Relaxed structures: Al0.8125Ga0.1875As0.3125P0.6875/ZnSe on GaAs0.6875P0.3125(110)

Each layer is strained to the substrate's lattice, and an alloy is one quasirandom cell.

Bulk Al0.8125Ga0.1875As0.3125P0.6875, strained in its (110) plane (13 Al, 5 As, 3 Ga and 11 P atoms), relaxed in r2SCAN+rVV10:
32
Lattice="7.897 0 0 0 11.168 0 0 0 7.7575" pbc="T T T"
As 1.971 4.193 0.984
As 5.926 4.195 0.985
Al 3.946 5.622 1.019
Al 0.003 5.651 0.971
P 1.975 9.774 0.984
P 5.922 9.774 0.984
Al 0.007 11.119 1.018
Al 3.942 11.148 0.973
P 0.009 1.37 2.913
P 3.939 1.366 2.916
Al 5.926 2.702 2.91
P 0.007 7.021 2.917
P 3.942 7.026 2.916
Al 1.976 8.38 2.913
Al 5.921 8.372 2.919
Al 1.971 2.743 2.951
P 1.975 4.196 4.832
As 5.922 4.193 4.833
Ga 0.039 5.614 4.846
Ga 3.908 5.592 4.801
P 1.975 9.778 4.834
P 5.922 9.778 4.834
Ga 0 11.118 4.802
Al 3.948 11.14 4.845
Al 2.018 2.789 6.743
As 0.009 1.373 6.785
P 3.938 1.363 6.78
Al 5.878 2.748 6.787
P 0.007 7.02 6.78
As 3.943 7.026 6.781
Al 1.93 8.425 6.784
Al 5.968 8.417 6.778

Bulk ZnSe, strained in its (110) plane (ZnSe), relaxed in r2SCAN+rVV10:
{"group": "Imm2", "cell": {"a": 3.948, "b": 4.028, "c": 5.584}, "sites": [["Se", "2b", 0, 0.5, 0.2483], ["Zn", "2a", 0, 0, 0.0017]]}

A superlattice of the two layers (26 Al, 10 As, 6 Ga, 22 P, 32 Se and 32 Zn atoms), relaxed in r2SCAN:
128
Lattice="7.897 0 0 0 11.168 0 0 0 31.6266" pbc="T T T"
As 1.974 4.238 0.99
As 5.923 4.238 0.968
Al 3.948 5.637 1.038
P 1.974 9.829 1.006
P 5.923 9.83 1.022
Al 0.004 11.139 1.044
Al 0 5.636 1.06
Al 3.945 11.139 1.064
P 0.009 1.438 2.896
P 3.939 1.435 2.931
Al 5.925 2.768 2.901
P 0.007 7.086 2.932
P 3.941 7.089 2.898
Al 1.975 8.444 2.923
Al 5.922 8.433 2.937
Al 1.972 2.809 2.956
Ga 0 0.011 4.792
P 1.974 4.256 4.842
As 5.922 4.251 4.834
Ga 3.908 5.649 4.788
P 1.976 9.84 4.844
P 5.921 9.84 4.847
Al 3.948 0.034 4.854
Ga 0.039 5.67 4.854
As 0.008 1.437 6.775
P 3.939 1.428 6.783
Al 2.019 2.849 6.751
Al 5.877 2.81 6.791
P 0.007 7.081 6.781
As 3.943 7.085 6.77
Al 1.931 8.483 6.787
Al 5.967 8.475 6.783
Al 3.942 0.04 8.724
As 1.971 4.254 8.747
Al 0.002 5.709 8.723
P 1.976 9.839 8.739
P 5.922 9.839 8.738
Al 0.006 0.012 8.763
As 5.926 4.254 8.751
Al 3.947 5.681 8.765
P 0.009 1.425 10.661
P 3.94 1.424 10.662
Al 1.97 2.796 10.709
Al 5.927 2.757 10.676
P 0.006 7.087 10.655
P 3.942 7.089 10.658
Al 1.977 8.444 10.663
Al 5.92 8.436 10.667
Ga 3.908 5.649 12.538
Ga 0 0.018 12.561
Al 3.948 0.041 12.595
P 1.974 4.259 12.588
As 5.923 4.256 12.602
Ga 0.04 5.671 12.572
P 1.976 9.844 12.589
P 5.921 9.843 12.586
Al 5.965 8.387 14.448
As 0.01 1.439 14.537
P 3.937 1.444 14.507
Al 2.014 2.817 14.467
Al 5.881 2.775 14.526
P 0.008 7.045 14.502
As 3.942 7.042 14.529
Al 1.934 8.402 14.463
Zn 3.943 0.062 16.378
Zn 0.001 5.656 16.365
Zn 0.004 0.021 16.464
Se 1.968 4.146 16.509
Se 5.929 4.146 16.536
Zn 3.948 5.617 16.451
Se 1.979 9.723 16.515
Se 5.917 9.723 16.498
Se -0.001 1.311 18.547
Se 3.949 1.307 18.505
Zn 1.974 2.726 18.522
Zn 5.923 2.726 18.541
Se 3.95 6.896 18.543
Se 7.896 6.891 18.501
Zn 1.974 8.307 18.526
Zn 5.922 8.312 18.517
Se 1.974 4.108 20.535
Se 5.922 4.11 20.546
Zn 0 5.53 20.53
Se 1.974 9.69 20.539
Se 5.923 9.69 20.535
Zn 3.948 11.11 20.531
Zn 3.948 5.528 20.557
Zn 0 11.109 20.558
Se 0 1.314 22.574
Se 3.948 1.311 22.557
Zn 1.975 2.734 22.556
Zn 5.922 2.732 22.561
Se 0 6.898 22.557
Se 3.948 6.902 22.573
Zn 1.974 8.32 22.561
Zn 5.923 8.32 22.559
Se 1.974 4.108 24.575
Se 5.923 4.11 24.575
Zn 0 5.529 24.583
Zn 3.948 5.528 24.59
Se 1.974 9.69 24.584
Se 5.923 9.689 24.584
Zn 0 11.11 24.592
Zn 3.948 11.111 24.585
Se 0.001 1.321 26.606
Se 3.948 1.32 26.605
Zn 1.974 2.742 26.597
Zn 5.923 2.739 26.591
Se 0 6.897 26.61
Se 3.948 6.898 26.611
Zn 1.974 8.317 26.605
Zn 5.923 8.317 26.607
Se 1.974 4.106 28.619
Se 5.923 4.108 28.606
Zn 0 5.528 28.638
Zn 3.948 5.527 28.632
Se 1.975 9.685 28.621
Se 5.923 9.686 28.624
Zn 0.001 11.097 28.608
Zn 3.948 11.098 28.613
Se -0.001 1.318 30.63
Se 3.949 1.317 30.643
Se 3.95 6.973 30.628
Se 7.895 6.972 30.643
Zn 1.974 2.803 30.699
Zn 5.924 2.805 30.679
Zn 1.975 8.461 30.756
Zn 5.922 8.469 30.764
